Relaxed structures: P4/mmm Ba2Nb5O9(001) on Fm-3m K2Te(111)

5 cells of Ba2Nb5O9(001) on 3 of K2Te(111), with [110] along [10-1]; the film is strained by +1.4% and −2.5% in the plane and +0.5% along its normal. The learned potential PET-MAD placed the film on the substrate, for up to three pairs of terminations. DFT then relaxed up to 6 Å on each side of the interface, with the rest of the substrate held and the rest of the film rigid, and the same atoms of each slab alone.

The interface (10 Ba, 24 K, 25 Nb, 45 O and 12 Te atoms), relaxed in r2SCAN+rVV10:
116
Lattice="5.7496 0 0 -2.8748 14.9378 0 0 0 43.2" pbc="T T F"
K -0.001 3.322 7.292
K 2.874 8.302 7.292
K -0.001 13.281 7.292
Te 0 0.001 8.397
Te 2.875 4.98 8.397
Te 0 9.959 8.397
K 2.883 1.669 9.61
K 0.008 6.648 9.61
K 2.883 11.627 9.61
K 0 0 11.944
K 2.875 4.979 11.944
K 0 9.959 11.944
Te 2.875 1.66 13.118
Te 0 6.639 13.118
Te 2.875 11.618 13.118
K 0 3.32 14.291
K 2.875 8.299 14.291
K 0 13.278 14.291
K 2.875 1.66 16.639
K 0 6.639 16.639
K 2.875 11.618 16.639
Te 0 3.32 17.812
Te 2.875 8.299 17.812
Te 0 13.278 17.812
K 0 0 18.986
K 2.875 4.979 18.986
K 0 9.959 18.986
K -0.02 3.372 21.236
K 2.862 8.175 21.37
K -0.009 13.551 21.392
Te -0.011 0.161 22.445
Te 2.85 5.079 22.432
Te -0.012 9.644 22.581
K 2.867 11.547 22.717
K 2.852 2.09 23.663
K -0.027 6 23.778
O 1.395 4.157 25.665
O 4.296 4.155 25.664
Nb 2.846 5.671 25.695
O 1.395 7.184 25.653
O 4.299 7.183 25.654
Nb -0.027 8.779 25.714
O 1.439 1.185 25.75
O 4.254 1.185 25.75
Nb -0.029 2.631 25.799
O -1.486 10.202 25.756
O 1.429 10.201 25.758
O -1.466 13.131 25.768
O 1.407 13.131 25.768
Nb 2.846 11.671 25.893
Nb -0.03 14.575 25.855
Nb 1.413 4.191 27.734
Nb 4.28 4.191 27.731
Nb 1.413 7.172 27.708
Nb 4.28 7.173 27.71
Nb 1.404 1.202 27.799
Nb 4.288 1.201 27.802
O 2.846 2.696 27.828
O -0.029 5.682 27.78
O 2.846 8.66 27.826
Nb -1.457 10.146 27.806
Nb 1.398 10.146 27.809
Nb -1.462 13.152 27.829
Nb 1.404 13.153 27.825
O -0.029 11.65 27.89
O 2.846 14.643 27.879
Nb -0.029 2.707 29.801
Nb 2.846 5.686 29.775
Nb -0.03 8.644 29.799
Nb 2.845 11.643 29.827
Nb -0.029 14.649 29.828
O 1.411 1.212 29.938
O 4.28 1.212 29.941
O 1.408 4.198 29.893
O 4.284 4.197 29.891
O 1.407 7.163 29.883
O 4.285 7.162 29.886
O -1.468 10.144 29.942
O 1.409 10.143 29.945
O -1.467 13.147 29.958
O 1.409 13.147 29.956
Ba 2.848 2.696 31.816
Ba -0.027 5.684 31.816
Ba 2.848 8.671 31.816
Ba -0.027 11.659 31.816
Ba 2.848 14.646 31.816
O -0.032 2.687 31.961
O 2.843 5.675 31.961
O -0.032 8.662 31.961
O 2.843 11.65 31.961
O -0.032 14.638 31.961
Nb -0.028 2.692 33.94
Nb 2.846 5.68 33.94
Nb -0.028 8.668 33.94
Nb 2.846 11.655 33.94
Nb -0.028 14.643 33.94
O 1.408 1.197 33.956
O 4.283 1.196 33.956
O 1.408 4.183 33.956
O 4.283 4.185 33.956
O 1.408 7.172 33.956
O 4.283 7.171 33.956
O -1.467 10.16 33.956
O 1.408 10.159 33.956
O -1.466 13.146 33.956
O 1.408 13.148 33.956
Ba 2.852 2.695 35.809
Ba -0.023 5.683 35.809
Ba 2.852 8.67 35.809
Ba -0.023 11.658 35.809
Ba 2.852 14.645 35.809
O -0.035 2.683 35.926
O 2.84 5.671 35.926
O -0.035 8.658 35.926
O 2.84 11.646 35.926
O -0.035 14.633 35.926

The strained slab of P4/mmm Ba2Nb5O9(001) alone (10 Ba, 25 Nb and 45 O atoms), relaxed in r2SCAN+rVV10:
80
Lattice="5.7496 0 0 -2.8748 14.9378 0 0 0 24" pbc="T T F"
O 1.402 1.222 6.912
O 4.276 1.222 6.913
O 1.401 4.209 6.913
O 4.277 4.21 6.913
O 1.401 7.197 6.913
O 4.277 7.196 6.913
O -1.472 10.185 6.913
O 1.401 10.185 6.913
O -1.472 13.171 6.913
O 1.4 13.172 6.913
Nb -0.036 2.716 7.008
Nb 2.839 5.706 7.008
Nb -0.036 8.692 7.009
Nb 2.839 11.68 7.008
Nb -0.036 14.669 7.009
Nb 1.401 1.222 8.964
Nb 4.277 1.224 8.965
O 2.839 2.716 9.041
Nb 1.402 4.211 8.965
Nb 4.276 4.209 8.963
O -0.036 5.703 9.04
Nb 1.404 7.193 8.964
Nb 4.274 7.195 8.966
O 2.839 8.691 9.041
Nb -1.475 10.186 8.964
Nb 1.403 10.188 8.966
O -0.036 11.678 9.041
Nb -1.475 13.171 8.965
Nb 1.404 13.169 8.963
O 2.839 14.666 9.041
Nb -0.036 2.715 11.005
Nb 2.838 5.703 11.005
Nb -0.036 8.69 11.005
Nb 2.839 11.678 11.004
Nb -0.036 14.665 11.005
O 1.402 1.222 11.116
O 4.276 1.221 11.119
O 1.401 4.209 11.119
O 4.277 4.209 11.116
O 1.402 7.197 11.116
O 4.276 7.196 11.119
O -1.473 10.185 11.116
O 1.401 10.184 11.119
O -1.473 13.171 11.119
O 1.402 13.172 11.116
Ba 2.84 2.719 13.009
Ba -0.034 5.707 13.009
Ba 2.84 8.694 13.009
Ba -0.034 11.682 13.009
Ba 2.84 14.669 13.009
O -0.039 2.711 13.154
O 2.836 5.698 13.154
O -0.039 8.686 13.154
O 2.836 11.673 13.154
O -0.039 14.661 13.154
O 1.401 1.22 15.148
O 4.276 1.219 15.149
Nb -0.036 2.716 15.133
O 1.401 4.207 15.149
O 4.276 4.208 15.148
Nb 2.839 5.703 15.133
O 1.401 7.196 15.148
O 4.276 7.194 15.149
Nb -0.036 8.691 15.133
O -1.474 10.183 15.148
O 1.401 10.182 15.149
Nb 2.839 11.678 15.133
O -1.474 13.169 15.149
O 1.401 13.171 15.148
Nb -0.036 14.666 15.133
Ba 2.845 2.718 17.002
Ba -0.03 5.706 17.002
Ba 2.845 8.694 17.002
Ba -0.03 11.681 17.002
Ba 2.845 14.669 17.002
O -0.042 2.707 17.119
O 2.833 5.694 17.119
O -0.042 8.682 17.119
O 2.833 11.669 17.119
O -0.042 14.657 17.119

The interface (10 Ba, 24 K, 25 Nb, 45 O and 12 Te atoms), relaxed in r2SCAN+rVV10:
116
Lattice="5.7496 0 0 -2.8748 14.9378 0 0 0 43.2" pbc="T T F"
K -0.001 3.322 7.084
K 2.874 8.302 7.084
K -0.001 13.281 7.084
Te 0 0.001 8.19
Te 2.875 4.98 8.19
Te 0 9.959 8.19
K 2.883 1.669 9.403
K 0.008 6.648 9.403
K 2.883 11.627 9.403
K 0 0 11.737
K 2.875 4.979 11.737
K 0 9.959 11.737
Te 2.875 1.66 12.911
Te 0 6.639 12.911
Te 2.875 11.618 12.911
K 0 3.32 14.084
K 2.875 8.299 14.084
K 0 13.278 14.084
K 2.875 1.66 16.431
K 0 6.639 16.431
K 2.875 11.618 16.431
Te 0 3.32 17.605
Te 2.875 8.299 17.605
Te 0 13.278 17.605
K 0 0 18.779
K 2.875 4.979 18.779
K 0 9.959 18.779
K 2.713 8.258 21.02
K 0.126 3.334 21.082
K 0.105 13.253 21.081
Te -0.216 9.954 22.269
Te 2.855 5.015 22.393
Te -2.573 14.857 22.436
K 3.398 1.681 23.167
K -0.247 6.779 23.283
K 2.629 11.413 23.276
O -1.011 7.357 25.85
O 4.509 1.548 25.886
O 1.694 4.431 25.949
Ba -0.958 10.457 25.942
O 1.904 10.58 25.855
O -1.073 13.379 25.923
Ba 1.632 1.474 26.022
Ba 4.587 4.436 25.976
Ba 1.889 7.416 25.988
Ba 1.779 13.529 25.973
O 3.227 5.963 27.831
Nb -1.045 7.457 27.84
O 0.403 8.944 27.768
O 3.274 8.96 27.776
Nb 1.842 10.464 27.834
O -2.568 14.927 27.814
O 3.187 0.001 27.851
Nb 4.592 1.499 27.88
O 0.292 2.977 27.874
O 3.173 2.973 27.892
Nb 1.752 4.469 27.878
O 0.355 5.972 27.882
O 0.379 11.945 27.859
O 3.249 11.941 27.893
Nb -1.089 13.416 27.863
O 4.637 1.472 29.844
O -1.08 7.484 29.816
O 1.803 10.419 29.817
O -1.09 13.446 29.848
O 1.771 4.476 29.861
Ba 1.765 1.479 30.003
Ba 4.649 4.479 29.996
Ba 1.796 7.465 29.99
Ba -1.074 10.446 29.983
Ba 1.784 13.429 29.99
O 0.346 2.978 31.88
O 3.221 2.979 31.878
O 0.346 5.966 31.878
O 3.22 5.965 31.88
O 0.346 8.953 31.88
O 3.221 8.954 31.878
O 0.346 11.941 31.878
O 3.22 11.94 31.88
O -2.529 14.929 31.878
O 0.346 14.928 31.88
Nb 4.659 1.484 31.982
Nb 1.784 4.471 31.982
Nb -1.091 7.459 31.982
Nb 1.784 10.447 31.982
Nb -1.091 13.434 31.982
O 1.783 1.482 33.938
O 4.658 4.469 33.938
O 1.783 7.457 33.938
O -1.092 10.444 33.938
O 1.783 13.432 33.938
Nb 3.224 2.974 34.05
Nb 0.349 5.962 34.05
Nb 3.224 8.95 34.05
Nb 0.349 11.937 34.05
Nb -2.526 14.925 34.05
Nb 0.345 2.978 34.052
Nb 3.219 5.965 34.052
Nb 0.345 8.953 34.052
Nb 3.219 11.941 34.052
Nb 0.345 14.928 34.052
Nb 4.661 1.49 35.997
Nb 1.786 4.478 35.997
Nb -1.088 7.466 35.997
Nb 1.786 10.453 35.997
Nb -1.088 13.441 35.997
O 0.345 2.979 36.113
O 3.22 2.98 36.112
O 0.345 5.967 36.112
O 3.22 5.967 36.113
O 0.345 8.955 36.113
O 3.22 8.955 36.112
O 0.345 11.942 36.112
O 3.22 11.942 36.113
O -2.53 14.93 36.112
O 0.345 14.93 36.113

The strained slab of P4/mmm Ba2Nb5O9(001) alone (10 Ba, 25 Nb and 45 O atoms), relaxed in r2SCAN+rVV10:
80
Lattice="5.7496 0 0 -2.8748 14.9378 0 0 0 24" pbc="T T F"
O 4.668 1.479 6.913
O 1.793 4.467 6.913
O -1.081 7.454 6.913
O 1.793 10.442 6.913
O -1.082 13.429 6.913
Ba 1.793 1.483 6.978
Ba 4.668 4.471 6.979
Ba 1.793 7.458 6.979
Ba -1.082 10.446 6.978
Ba 1.793 13.434 6.978
Nb 4.668 1.482 8.866
O 0.355 2.975 8.852
O 3.231 2.975 8.852
Nb 1.793 4.469 8.867
O 0.356 5.962 8.853
O 3.23 5.962 8.852
Nb -1.081 7.457 8.867
O 0.355 8.95 8.851
O 3.231 8.95 8.852
Nb 1.793 10.444 8.866
O 0.356 11.938 8.852
O 3.23 11.938 8.851
Nb -1.082 13.432 8.867
O -2.519 14.925 8.852
O 0.355 14.925 8.851
O 4.668 1.481 10.85
O 1.793 4.468 10.85
O -1.082 7.456 10.85
O 1.793 10.443 10.85
O -1.082 13.431 10.85
Ba 1.793 1.481 11.003
Ba 4.668 4.468 11.003
Ba 1.793 7.456 11.003
Ba -1.082 10.444 11.003
Ba 1.793 13.431 11.002
O 0.355 2.974 12.892
O 3.23 2.975 12.89
O 0.356 5.963 12.89
O 3.23 5.962 12.892
O 0.355 8.949 12.892
O 3.23 8.95 12.89
O 0.356 11.938 12.89
O 3.23 11.937 12.892
O -2.519 14.925 12.89
O 0.355 14.924 12.892
Nb 4.669 1.48 12.994
Nb 1.794 4.468 12.994
Nb -1.081 7.455 12.994
Nb 1.794 10.443 12.994
Nb -1.081 13.431 12.994
O 1.793 1.478 14.951
O 4.668 4.466 14.951
O 1.793 7.453 14.951
O -1.082 10.441 14.951
O 1.793 13.428 14.951
Nb 0.354 2.974 15.064
Nb 3.234 2.971 15.062
Nb 0.359 5.958 15.062
Nb 3.229 5.962 15.064
Nb 0.354 8.949 15.064
Nb 3.234 8.946 15.062
Nb 0.359 11.934 15.062
Nb 3.229 11.937 15.064
Nb -2.516 14.921 15.062
Nb 0.354 14.925 15.064
Nb 4.671 1.487 17.01
Nb 1.796 4.474 17.01
Nb -1.079 7.462 17.01
Nb 1.796 10.45 17.01
Nb -1.079 13.437 17.01
O 0.355 2.976 17.125
O 3.23 2.976 17.124
O 0.355 5.964 17.124
O 3.23 5.963 17.125
O 0.355 8.951 17.125
O 3.23 8.951 17.124
O 0.355 11.939 17.124
O 3.23 11.938 17.125
O -2.52 14.926 17.124
O 0.355 14.926 17.125
